Ba2MnN3 (P-1)

Ba2MnN3 was built from Ca2MnN3 (P-1; itself a constructed crystal) by replacing Ca by Ba.

VASP relaxed the cell in PBEsol, with PBE PAW potentials (N, Mn_pv, Ba_sv_GW), a 520 eV cutoff, Gaussian smearing of 0.1 eV. That geometry also served for the hybrid HSE06 (VASP) and r2SCAN (VASP). A copy was also relaxed with the machine-learned potential PET-OMat-S.

Computing times, on virtual CPUs of a shared Intel Xeon server
Method | k-points | One run
PBEsol (VASP) | 7×7×6 | not given
r2SCAN (VASP) | 7×7×6 | not given
HSE06 (VASP) | 4×4×3 | not given
PET-OMat-S | n/a | under 1 s on 1 CPU
PBEsol+DMFT (w2dynamics) | 6×6×6 | 19 min on 8 CPUs
One run is the wall time to compute the 12-atom cell from scratch, at fixed geometry with those k-points, plus any analysis of its bands, orbitals and charges, which differs between methods. DMFT's k-points and times are for primitive cells, which can have fewer atoms, and one run covers its bands and all the iterations of its loop.

The formation energy's elemental references include antiferromagnetic fcc Mn. Bulk Ba2MnN3 was computed with one antiparallel order, which can lower its symmetry. At its relaxed geometry under PBEsol, the parallel order ends within 15 meV per magnetic atom, so the true order is left open.

Property | Method and value
Band gap (eV) | PBEsol gives 0.00, HSE06 gives 1.30, r2SCAN gives 0.17
Formation energy (eV/atom) | PBEsol gives −0.887, PET-OMat-S gives −0.763
Volume per atom (Å³) | PBEsol gives 17.03, PET-OMat-S gives 18.32
Bulk modulus (GPa) | PET-OMat-S gives 70

It has no band gap in PBEsol. In GPAW, PBEsol gives a formation energy of −0.796 eV/atom. Dynamical mean-field theory (PBEsol+DMFT in w2dynamics; U = 6.8 eV and J = 0.76 eV on Mn d; a static U of 6 eV on N p) describes the paramagnet at 600 K. Such results depend on U and J, and some true Mott insulators stay metals. The paramagnet is a metal whose quasiparticles are damped, so its mass enhancement is rough. It has a mass enhancement of 1.6 and no large unscreened d moment.

At 0 K, PET-OMat-S finds no imaginary vibration in a supercell of 48 atoms.

data_Ba2MnN3
_symmetry_space_group_name_H-M 'P-1'
_symmetry_Int_Tables_number 2
_cell_length_a 5.868
_cell_length_b 6.164
_cell_length_c 6.93
_cell_angle_alpha 72.74
_cell_angle_beta 67.39
_cell_angle_gamma 63.3
loop_
_atom_site_label
_atom_site_fract_x
_atom_site_fract_y
_atom_site_fract_z
N1 0.1622 0.3444 0.7349
N2 0.6937 0.0619 0.5041
N3 0.6089 0.1553 0.103
Ba1 0.0827 0.1838 0.1602
Ba2 0.3361 0.5636 0.3033
Mn1 0.3721 0.0558 0.6728